Relaxed structures from a DFT study of As substituting for Si at the Σ7 (321)[-111] symmetric tilt grain boundary in diamond-cubic Si

They can include metastable forms and reference structures, such as a clean host or a free molecule. Learned potentials proposed many of the starting structures, and made any amorphous part.

A periodic cell (AsSi251, charge +1), relaxed in r2SCAN:
252
Lattice="12.5729 -5.8805 0 3.1432 11.7609 0 0 0 30.6674" pbc="T T T"
Si 6.674 -1.77 0.157
Si 3.531 4.11 0.157
Si 12.96 4.111 0.157
Si 5.875 0.254 0.954
Si 2.732 6.135 0.954
Si 12.162 6.135 0.955
Si 3.554 0.431 1.091
Si 12.984 0.431 1.091
Si 9.84 6.311 1.091
Si 13.007 -3.331 1.233
Si 9.864 2.549 1.233
Si 6.721 8.43 1.233
Si 2.77 2.527 1.686
Si 12.2 2.527 1.686
Si 9.057 8.407 1.685
Si 9.788 -1.373 2.039
Si 6.644 4.508 2.039
Si 3.501 10.389 2.039
Si 12.119 -1.378 2.208
Si 8.976 4.502 2.208
Si 5.833 10.382 2.208
Si 12.25 -5.075 2.733
Si 9.106 0.805 2.731
Si 5.963 6.686 2.732
Si 6.781 0.824 2.99
Si 3.638 6.705 2.989
Si 13.068 6.704 2.992
Si 9.039 -2.963 3.616
Si 5.896 2.917 3.616
Si 2.753 8.798 3.615
Si 6.693 -2.931 3.809
Si 3.549 2.95 3.809
Si 12.98 2.95 3.809
Si 3.551 -0.884 4.369
Si 12.981 -0.884 4.369
Si 5.921 -0.823 4.441
Si 9.838 4.996 4.37
Si 2.778 5.057 4.441
Si 12.208 5.056 4.444
Si 0.429 1.224 4.996
Si 9.858 1.224 4.995
Si 6.715 7.105 4.995
Si 2.768 1.207 5.153
Si 12.197 1.207 5.152
Si 9.054 7.088 5.152
Si 12.213 -2.573 5.801
Si 9.853 -2.529 5.784
Si 9.07 3.307 5.801
Si 6.71 3.352 5.785
Si 3.567 9.233 5.784
Si 5.928 9.188 5.802
Si 9.063 -0.437 6.51
Si 5.92 5.445 6.51
Si 15.351 5.444 6.512
Si 6.705 -0.412 6.6
Si 3.562 5.469 6.599
Si 12.992 5.468 6.605
Si 9.058 -4.183 7.271
Si 3.559 1.644 7.325
Si 12.99 1.645 7.323
Si 5.915 1.697 7.271
Si 9.845 7.526 7.324
Si 2.772 7.579 7.27
Si 5.922 -2.114 8.022
Si 12.997 -2.149 7.987
Si 9.852 3.732 7.987
Si 2.778 3.766 8.02
Si 12.206 3.763 8.026
Si 6.711 9.613 7.987
Si 12.208 -0.061 8.747
Si 0.421 -0.041 8.725
Si 9.848 -0.043 8.723
Si 6.704 5.84 8.722
Si 9.065 5.819 8.748
Si 2.783 -0.061 8.753
Si 9.845 -3.757 9.441
Si 12.204 -3.828 9.427
Si 6.699 2.123 9.442
Si 9.057 2.052 9.424
Si 5.918 7.934 9.427
Si 3.56 8.006 9.439
Si 6.7 -1.679 10.203
Si 9.049 -1.685 10.247
Si 3.556 4.199 10.2
Si 5.905 4.197 10.246
Si 12.989 4.202 10.208
Si 2.765 10.076 10.249
Si 3.58 0.356 10.932
Si 13.013 0.352 10.923
Si 5.941 0.461 10.905
Si 9.863 6.242 10.925
Si 2.797 6.342 10.895
Si 12.22 6.342 10.899
Si 12.981 -3.428 11.599
Si 12.196 2.448 11.577
Si 2.779 2.459 11.582
Si 9.827 2.46 11.598
Si 6.691 8.338 11.6
Si 9.061 8.343 11.582
Si 12.157 -1.345 12.333
Si 9.005 4.541 12.335
Si 5.873 10.417 12.349
Si 9.833 -1.278 12.478
Si 6.68 4.612 12.476
Si 3.544 10.494 12.479
Si 6.73 0.925 13.089
Si 3.589 6.798 13.074
Si 13.018 6.818 13.072
Si 12.232 -5.022 13.175
Si 9.094 0.851 13.161
Si 5.948 6.74 13.173
Si 13.155 2.939 13.647
Si 6.847 -3.002 13.68
Si 3.707 2.873 13.681
Si 9.128 -2.902 14.059
Si 5.99 2.98 14.057
Si 2.86 8.85 14.064
Si 5.905 -0.946 14.182
Si 2.77 4.933 14.176
Si 12.174 4.961 14.18
Si 13.072 -1.661 14.437
Si 9.908 4.247 14.449
Si 3.634 -1.656 14.459
Si 13.014 -3.961 15.169
Si 9.828 1.945 15.166
Si 6.725 7.8 15.168
Si 2.751 1.772 15.489
As 12.195 1.773 15.496
Si 9.035 7.66 15.491
Si 3.547 -0.253 16.289
Si 12.998 -0.318 16.308
Si 9.821 5.631 16.294
Si 5.869 -0.429 16.424
Si 2.748 5.46 16.417
Si 12.145 5.461 16.423
Si 8.984 -2.551 16.565
Si 5.845 3.341 16.565
Si 2.729 9.215 16.568
Si 6.649 -2.524 17.026
Si 3.507 3.352 17.021
Si 12.977 3.395 17.059
Si 12.209 -4.5 17.374
Si 9.063 1.374 17.389
Si 5.93 7.258 17.376
Si 6.727 1.384 17.538
Si 9.878 -4.498 17.551
Si 3.599 7.261 17.557
Si 9.735 -0.811 18.071
Si 6.598 5.077 18.074
Si 3.462 10.967 18.077
Si 2.646 -0.82 18.327
Si 12.057 -0.814 18.346
Si 8.923 5.063 18.332
Si 12.958 -2.913 18.954
Si 9.805 2.97 18.96
Si 6.669 8.846 18.958
Si 2.732 2.938 19.147
Si 9.016 8.816 19.149
Si 12.15 2.925 19.156
Si 5.874 0.889 19.706
Si 2.733 6.768 19.715
Si 12.155 6.769 19.71
Si 3.502 0.829 19.779
Si 12.937 0.826 19.791
Si 9.786 6.708 19.785
Si 8.99 -1.22 20.34
Si 5.851 4.661 20.338
Si 15.282 4.66 20.338
Si 6.651 -1.203 20.494
Si 3.512 4.676 20.497
Si 12.943 4.679 20.489
Si 9.781 -3.303 21.143
Si 12.142 -3.344 21.125
Si 8.998 2.531 21.13
Si 6.637 2.577 21.143
Si 5.857 8.414 21.127
Si 3.497 8.459 21.146
Si 0.361 0.443 21.85
Si 2.72 0.417 21.939
Si 9.787 0.439 21.855
Si 12.145 0.415 21.948
Si 6.644 6.321 21.855
Si 9.003 6.296 21.943
Si 12.938 -1.694 22.615
Si 9.793 4.187 22.614
Si 6.651 10.068 22.613
Si 5.863 -1.64 22.666
Si 2.72 4.24 22.668
Si 12.148 4.237 22.663
Si 8.998 -3.728 23.329
Si 5.855 2.152 23.33
Si 2.712 8.033 23.331
Si 3.501 2.118 23.364
Si 12.932 2.119 23.365
Si 9.787 8 23.363
Si 9.002 0.044 24.068
Si 6.642 0.065 24.093
Si 3.5 5.946 24.094
Si 5.86 5.925 24.067
Si 12.929 5.945 24.088
Si 15.29 5.927 24.064
Si 9.792 -2.05 24.77
Si 12.15 -2.121 24.784
Si 6.649 3.831 24.769
Si 9.007 3.759 24.784
Si 5.864 9.641 24.783
Si 3.506 9.713 24.769
Si 2.722 1.683 25.543
Si 12.151 1.683 25.544
Si 9.008 7.564 25.543
Si 12.946 -4.192 25.589
Si 9.802 1.688 25.59
Si 6.659 7.569 25.59
Si 3.485 -0.457 26.242
Si 12.915 -0.457 26.242
Si 9.772 5.423 26.241
Si 5.843 -0.355 26.27
Si 2.7 5.526 26.27
Si 12.13 5.525 26.266
Si 6.647 -2.457 26.922
Si 9.017 -2.455 26.942
Si 3.504 3.423 26.922
Si 5.874 3.425 26.942
Si 12.934 3.424 26.922
Si 2.731 9.307 26.941
Si 9.838 -4.536 27.682
Si 6.694 1.345 27.683
Si 3.551 7.226 27.683
Si 12.163 -4.609 27.819
Si 9.019 1.271 27.82
Si 5.876 7.153 27.819
Si 2.693 -0.921 28.421
Si 12.123 -0.92 28.421
Si 8.979 4.96 28.42
Si 9.765 -0.854 28.51
Si 6.621 5.027 28.509
Si 3.478 10.908 28.51
Si 2.574 3.004 29.019
Si 12.003 3.005 29.019
Si 8.861 8.884 29.019
Si 12.864 -2.973 29.392
Si 9.721 2.908 29.392
Si 6.578 8.788 29.392
Si 3.519 0.949 29.515
Si 12.949 0.949 29.515
Si 9.806 6.829 29.515
Si 5.789 1.66 29.794
Si 2.646 7.541 29.794
Si 12.076 7.539 29.794
Si 8.983 -1.918 30.501
Si 5.84 3.964 30.501
Si 2.696 9.845 30.501

A periodic cell (AsSi251, charge +1), relaxed in r2SCAN:
252
Lattice="12.5729 -5.8805 0 3.1432 11.7609 0 0 0 30.6674" pbc="T T T"
Si 6.676 -1.77 0.158
Si 3.533 4.11 0.158
Si 12.962 4.11 0.158
Si 5.877 0.255 0.955
Si 2.734 6.135 0.956
Si 12.164 6.135 0.955
Si 3.556 0.43 1.092
Si 12.986 0.43 1.092
Si 9.843 6.311 1.092
Si 13.01 -3.332 1.235
Si 9.866 2.549 1.235
Si 6.723 8.429 1.235
Si 2.773 2.527 1.687
Si 12.202 2.527 1.687
Si 9.059 8.407 1.687
Si 9.79 -1.372 2.04
Si 6.647 4.508 2.04
Si 3.503 10.388 2.04
Si 12.122 -1.379 2.209
Si 8.978 4.502 2.209
Si 5.835 10.382 2.209
Si 12.252 -5.075 2.733
Si 9.109 0.806 2.733
Si 5.965 6.686 2.734
Si 6.784 0.824 2.991
Si 3.641 6.705 2.991
Si 13.07 6.705 2.991
Si 9.042 -2.963 3.617
Si 5.899 2.918 3.617
Si 2.755 8.798 3.617
Si 6.695 -2.93 3.811
Si 3.552 2.95 3.81
Si 12.982 2.95 3.81
Si 3.554 -0.884 4.37
Si 12.983 -0.884 4.37
Si 5.923 -0.823 4.442
Si 9.84 4.997 4.37
Si 2.78 5.057 4.443
Si 12.21 5.057 4.442
Si 0.431 1.224 4.996
Si 9.861 1.224 4.996
Si 6.718 7.105 4.997
Si 2.77 1.207 5.152
Si 12.2 1.207 5.153
Si 9.057 7.088 5.154
Si 12.216 -2.573 5.802
Si 9.856 -2.528 5.785
Si 9.073 3.308 5.802
Si 6.713 3.353 5.785
Si 3.569 9.233 5.785
Si 5.929 9.188 5.802
Si 9.066 -0.436 6.511
Si 5.924 5.445 6.513
Si 15.352 5.445 6.511
Si 6.708 -0.411 6.601
Si 3.565 5.47 6.602
Si 12.994 5.469 6.601
Si 9.061 -4.182 7.272
Si 3.562 1.645 7.324
Si 12.991 1.645 7.325
Si 5.918 1.699 7.272
Si 9.849 7.526 7.326
Si 2.774 7.579 7.271
Si 5.924 -2.114 8.022
Si 13 -2.148 7.988
Si 9.857 3.733 7.988
Si 2.781 3.765 8.022
Si 12.211 3.767 8.022
Si 6.713 9.614 7.988
Si 2.782 -0.06 8.749
Si 12.211 -0.061 8.749
Si 0.421 -0.041 8.724
Si 9.85 -0.041 8.723
Si 6.71 5.841 8.726
Si 9.071 5.82 8.752
Si 9.847 -3.756 9.442
Si 12.206 -3.827 9.426
Si 6.706 2.126 9.441
Si 9.064 2.054 9.427
Si 5.92 7.935 9.428
Si 3.562 8.007 9.441
Si 6.702 -1.68 10.202
Si 9.051 -1.684 10.246
Si 3.562 4.204 10.201
Si 5.911 4.198 10.249
Si 12.989 4.201 10.202
Si 2.765 10.078 10.248
Si 3.583 0.358 10.926
Si 13.009 0.36 10.926
Si 5.941 0.463 10.898
Si 9.871 6.239 10.929
Si 2.794 6.343 10.896
Si 12.23 6.342 10.903
Si 12.978 -3.422 11.601
Si 2.775 2.459 11.575
Si 9.837 2.457 11.6
Si 12.208 2.461 11.581
Si 6.696 8.341 11.6
Si 9.066 8.341 11.582
Si 12.153 -1.341 12.337
Si 9.023 4.539 12.345
Si 5.874 10.422 12.341
Si 9.828 -1.271 12.477
Si 6.698 4.622 12.478
Si 3.55 10.49 12.478
Si 6.736 0.918 13.079
Si 3.591 6.812 13.072
Si 13.02 6.803 13.084
Si 12.238 -5.025 13.169
Si 9.094 0.857 13.17
Si 5.948 6.744 13.174
Si 6.851 -3.005 13.68
Si 3.713 2.889 13.671
Si 13.137 2.878 13.678
Si 5.995 2.976 14.043
Si 9.134 -2.905 14.055
Si 2.846 8.857 14.054
Si 5.91 -0.947 14.178
Si 2.751 4.937 14.152
Si 12.196 4.934 14.181
Si 13.056 -1.654 14.45
Si 3.637 -1.645 14.453
Si 9.926 4.221 14.456
Si 13.003 -3.955 15.17
Si 9.875 1.915 15.163
Si 6.729 7.81 15.166
Si 2.749 1.743 15.45
Si 12.186 1.776 15.49
Si 9.038 7.654 15.489
Si 3.561 -0.259 16.302
Si 12.964 -0.263 16.288
Si 9.834 5.626 16.284
Si 5.881 -0.434 16.421
Si 12.157 5.45 16.424
Si 2.723 5.492 16.381
Si 8.992 -2.547 16.563
Si 5.911 3.337 16.562
Si 2.7 9.203 16.564
Si 6.657 -2.531 17.023
As 3.513 3.354 17.04
Si 12.939 3.354 17.025
Si 12.205 -4.519 17.374
Si 9.074 1.38 17.371
Si 5.931 7.265 17.372
Si 9.872 -4.501 17.544
Si 6.74 1.364 17.556
Si 3.602 7.259 17.562
Si 9.739 -0.805 18.068
Si 6.606 5.094 18.085
Si 3.455 10.944 18.072
Si 2.636 -0.825 18.328
Si 12.066 -0.817 18.331
Si 8.936 5.056 18.322
Si 12.93 -2.921 18.953
Si 9.813 2.963 18.958
Si 6.675 8.846 18.96
Si 12.161 2.934 19.148
Si 9.021 8.813 19.147
Si 2.697 2.925 19.208
Si 5.878 0.888 19.717
Si 2.722 6.769 19.715
Si 12.158 6.765 19.706
Si 3.509 0.813 19.781
Si 12.927 0.826 19.786
Si 9.787 6.704 19.782
Si 8.996 -1.22 20.335
Si 5.857 4.657 20.344
Si 15.278 4.657 20.338
Si 6.657 -1.208 20.495
Si 3.519 4.688 20.503
Si 12.939 4.675 20.495
Si 12.14 -3.353 21.134
Si 9.778 -3.306 21.141
Si 9.004 2.531 21.127
Si 5.857 8.413 21.126
Si 3.497 8.457 21.146
Si 6.644 2.575 21.151
Si 0.357 0.435 21.855
Si 2.715 0.418 21.945
Si 9.788 0.437 21.855
Si 12.146 0.414 21.945
Si 6.648 6.323 21.857
Si 9.007 6.294 21.942
Si 12.935 -1.695 22.617
Si 9.795 4.185 22.616
Si 6.653 10.067 22.612
Si 5.865 -1.642 22.668
Si 2.717 4.234 22.672
Si 12.151 4.238 22.668
Si 9 -3.73 23.33
Si 5.857 2.15 23.335
Si 2.712 8.031 23.331
Si 3.504 2.116 23.368
Si 12.931 2.117 23.366
Si 9.789 7.997 23.364
Si 9.005 0.043 24.068
Si 6.644 0.062 24.096
Si 3.501 5.944 24.093
Si 5.862 5.924 24.068
Si 12.929 5.944 24.094
Si 15.29 5.923 24.069
Si 9.792 -2.052 24.771
Si 12.15 -2.123 24.787
Si 6.651 3.83 24.773
Si 9.009 3.758 24.785
Si 5.865 9.642 24.783
Si 3.507 9.71 24.77
Si 2.722 1.681 25.547
Si 12.153 1.681 25.545
Si 9.011 7.562 25.544
Si 12.946 -4.195 25.592
Si 9.803 1.687 25.592
Si 6.661 7.569 25.589
Si 3.487 -0.459 26.244
Si 12.916 -0.459 26.243
Si 9.773 5.422 26.243
Si 5.845 -0.356 26.272
Si 2.701 5.523 26.27
Si 12.131 5.524 26.271
Si 6.648 -2.459 26.923
Si 9.018 -2.456 26.943
Si 3.505 3.422 26.924
Si 5.875 3.425 26.944
Si 12.935 3.422 26.923
Si 2.732 9.305 26.943
Si 9.839 -4.537 27.685
Si 6.696 1.344 27.685
Si 3.553 7.224 27.683
Si 12.164 -4.61 27.821
Si 9.021 1.271 27.821
Si 5.878 7.152 27.819
Si 2.694 -0.922 28.422
Si 12.124 -0.922 28.422
Si 8.981 4.959 28.422
Si 9.766 -0.855 28.511
Si 6.623 5.027 28.511
Si 3.48 10.906 28.511
Si 2.575 3.004 29.021
Si 12.005 3.003 29.02
Si 8.862 8.884 29.021
Si 12.865 -2.974 29.394
Si 9.722 2.907 29.394
Si 6.579 8.787 29.394
Si 3.521 0.948 29.516
Si 12.95 0.948 29.516
Si 9.807 6.829 29.517
Si 5.791 1.66 29.795
Si 2.647 7.539 29.794
Si 12.077 7.54 29.795
Si 8.984 -1.917 30.503
Si 5.841 3.964 30.503
Si 2.698 9.843 30.502

A periodic cell (AsSi251, charge +1), relaxed in r2SCAN:
252
Lattice="12.5729 -5.8805 0 3.1432 11.7609 0 0 0 30.6674" pbc="T T T"
Si 6.677 -1.77 0.158
Si 3.534 4.11 0.158
Si 12.963 4.11 0.158
Si 5.877 0.254 0.954
Si 2.734 6.135 0.954
Si 12.164 6.135 0.956
Si 3.556 0.43 1.091
Si 12.986 0.43 1.091
Si 9.842 6.311 1.092
Si 13.009 -3.332 1.233
Si 9.866 2.549 1.233
Si 6.723 8.43 1.233
Si 2.772 2.526 1.686
Si 12.202 2.526 1.685
Si 9.058 8.407 1.686
Si 9.789 -1.373 2.039
Si 6.646 4.508 2.039
Si 3.503 10.389 2.039
Si 12.121 -1.379 2.208
Si 8.978 4.501 2.208
Si 5.834 10.382 2.208
Si 12.251 -5.074 2.733
Si 9.107 0.805 2.732
Si 5.965 6.686 2.732
Si 6.783 0.824 2.99
Si 3.64 6.704 2.989
Si 13.069 6.704 2.992
Si 9.04 -2.963 3.616
Si 5.897 2.917 3.616
Si 2.754 8.798 3.615
Si 6.694 -2.931 3.81
Si 3.551 2.949 3.81
Si 12.981 2.949 3.809
Si 3.552 -0.884 4.369
Si 12.982 -0.885 4.369
Si 5.922 -0.823 4.441
Si 9.838 4.996 4.369
Si 2.779 5.057 4.44
Si 12.208 5.056 4.442
Si 0.43 1.225 4.998
Si 9.858 1.223 4.995
Si 6.716 7.104 4.995
Si 2.769 1.207 5.154
Si 12.197 1.206 5.151
Si 9.055 7.087 5.152
Si 12.214 -2.571 5.804
Si 9.854 -2.529 5.785
Si 9.07 3.306 5.801
Si 6.71 3.351 5.785
Si 3.568 9.232 5.783
Si 5.928 9.187 5.801
Si 9.063 -0.436 6.511
Si 5.921 5.444 6.51
Si 15.351 5.443 6.511
Si 6.704 -0.412 6.601
Si 3.562 5.468 6.599
Si 12.993 5.469 6.602
Si 9.057 -4.183 7.27
Si 3.56 1.644 7.327
Si 12.991 1.643 7.322
Si 5.916 1.698 7.273
Si 9.845 7.525 7.324
Si 2.773 7.578 7.268
Si 5.921 -2.115 8.022
Si 12.998 -2.148 7.991
Si 9.851 3.733 7.988
Si 2.779 3.766 8.022
Si 12.204 3.761 8.018
Si 6.711 9.612 7.987
Si 0.421 -0.039 8.722
Si 9.845 -0.044 8.725
Si 6.703 5.838 8.724
Si 9.064 5.82 8.75
Si 2.782 -0.063 8.753
Si 12.206 -0.058 8.75
Si 9.845 -3.755 9.438
Si 12.203 -3.828 9.429
Si 6.697 2.123 9.446
Si 9.058 2.052 9.425
Si 5.919 7.933 9.428
Si 3.561 8.003 9.436
Si 6.697 -1.681 10.202
Si 9.046 -1.687 10.248
Si 3.555 4.196 10.203
Si 5.904 4.197 10.25
Si 12.995 4.216 10.194
Si 2.77 10.074 10.244
Si 13.014 0.343 10.933
Si 3.576 0.356 10.931
Si 5.936 0.458 10.905
Si 9.86 6.241 10.927
Si 2.798 6.343 10.896
Si 12.218 6.347 10.896
Si 12.177 2.453 11.521
Si 12.98 -3.426 11.6
Si 2.778 2.458 11.586
Si 9.809 2.458 11.612
Si 6.69 8.336 11.602
Si 9.061 8.342 11.585
Si 12.154 -1.35 12.349
Si 9.001 4.548 12.345
Si 5.878 10.415 12.353
Si 9.83 -1.284 12.478
Si 6.674 4.612 12.482
Si 3.55 10.501 12.471
Si 6.724 0.922 13.084
Si 3.581 6.789 13.078
Si 13.028 6.802 13.067
Si 12.24 -5.022 13.18
Si 9.083 0.84 13.173
Si 5.944 6.744 13.179
Si 6.847 -3.004 13.682
Si 3.71 2.871 13.683
As 13.126 2.879 13.68
Si 9.129 -2.915 14.062
Si 5.992 2.975 14.062
Si 2.893 8.861 14.071
Si 5.908 -0.947 14.185
Si 2.766 4.925 14.184
Si 12.139 4.972 14.195
Si 3.637 -1.657 14.466
Si 13.068 -1.662 14.454
Si 9.89 4.218 14.462
Si 13.019 -3.962 15.175
Si 9.852 1.915 15.164
Si 6.727 7.8 15.175
Si 2.755 1.772 15.493
Si 9.037 7.657 15.493
Si 12.151 1.774 15.554
Si 3.552 -0.252 16.294
Si 12.995 -0.262 16.282
Si 9.832 5.629 16.291
Si 5.874 -0.429 16.427
Si 2.743 5.452 16.424
Si 12.159 5.456 16.44
Si 8.989 -2.547 16.57
Si 5.85 3.336 16.57
Si 2.713 9.213 16.591
Si 6.654 -2.525 17.027
Si 3.514 3.352 17.026
Si 12.951 3.367 17.042
Si 12.214 -4.5 17.379
Si 9.069 1.373 17.385
Si 5.933 7.256 17.382
Si 6.735 1.381 17.545
Si 9.883 -4.492 17.552
Si 3.602 7.255 17.554
Si 9.75 -0.806 18.072
Si 6.607 5.076 18.073
Si 3.468 10.967 18.08
Si 2.65 -0.82 18.331
Si 12.075 -0.812 18.325
Si 8.933 5.06 18.331
Si 12.963 -2.909 18.954
Si 9.815 2.966 18.959
Si 6.675 8.847 18.961
Si 2.736 2.935 19.15
Si 12.161 2.934 19.162
Si 9.022 8.815 19.151
Si 5.878 0.888 19.71
Si 2.735 6.768 19.714
Si 12.162 6.769 19.712
Si 3.507 0.828 19.784
Si 12.939 0.826 19.784
Si 9.793 6.708 19.784
Si 8.999 -1.22 20.338
Si 5.857 4.66 20.338
Si 15.286 4.66 20.341
Si 6.659 -1.203 20.494
Si 3.518 4.676 20.495
Si 12.947 4.681 20.498
Si 9.788 -3.302 21.144
Si 12.148 -3.344 21.124
Si 9.003 2.532 21.129
Si 6.643 2.576 21.144
Si 5.862 8.413 21.129
Si 3.502 8.457 21.146
Si 0.366 0.444 21.852
Si 2.724 0.416 21.943
Si 9.793 0.44 21.854
Si 12.152 0.416 21.943
Si 6.65 6.32 21.855
Si 9.008 6.295 21.943
Si 12.943 -1.693 22.614
Si 9.798 4.186 22.615
Si 6.656 10.067 22.615
Si 5.868 -1.641 22.666
Si 2.726 4.24 22.667
Si 12.154 4.239 22.669
Si 9.003 -3.729 23.33
Si 5.86 2.151 23.331
Si 2.717 8.032 23.331
Si 3.506 2.118 23.365
Si 12.936 2.118 23.364
Si 9.792 7.999 23.363
Si 9.008 0.044 24.067
Si 6.647 0.064 24.093
Si 3.504 5.945 24.094
Si 5.865 5.925 24.067
Si 12.934 5.946 24.093
Si 15.295 5.927 24.065
Si 12.155 -2.12 24.783
Si 9.797 -2.05 24.77
Si 6.653 3.83 24.77
Si 9.011 3.759 24.785
Si 5.869 9.64 24.784
Si 3.511 9.713 24.769
Si 2.727 1.683 25.544
Si 12.156 1.683 25.544
Si 9.013 7.563 25.543
Si 12.95 -4.192 25.589
Si 9.807 1.688 25.59
Si 6.663 7.569 25.59
Si 3.489 -0.457 26.242
Si 12.919 -0.458 26.242
Si 9.776 5.423 26.242
Si 5.847 -0.355 26.27
Si 2.704 5.525 26.27
Si 12.134 5.525 26.27
Si 6.651 -2.457 26.922
Si 9.021 -2.455 26.942
Si 3.508 3.424 26.922
Si 5.878 3.425 26.943
Si 12.938 3.423 26.922
Si 2.735 9.307 26.942
Si 9.841 -4.536 27.684
Si 6.698 1.345 27.684
Si 3.555 7.226 27.683
Si 12.166 -4.609 27.819
Si 9.023 1.271 27.819
Si 5.88 7.152 27.819
Si 2.696 -0.921 28.421
Si 12.126 -0.921 28.421
Si 8.983 4.96 28.421
Si 9.768 -0.854 28.51
Si 6.625 5.027 28.51
Si 3.482 10.908 28.51
Si 2.577 3.004 29.02
Si 12.007 3.004 29.019
Si 8.864 8.884 29.019
Si 12.867 -2.973 29.392
Si 9.724 2.907 29.392
Si 6.581 8.788 29.392
Si 3.522 0.949 29.516
Si 12.952 0.949 29.516
Si 9.809 6.829 29.516
Si 5.792 1.66 29.794
Si 2.649 7.541 29.794
Si 12.079 7.54 29.795
Si 8.985 -1.917 30.501
Si 5.842 3.964 30.501
Si 2.699 9.845 30.501
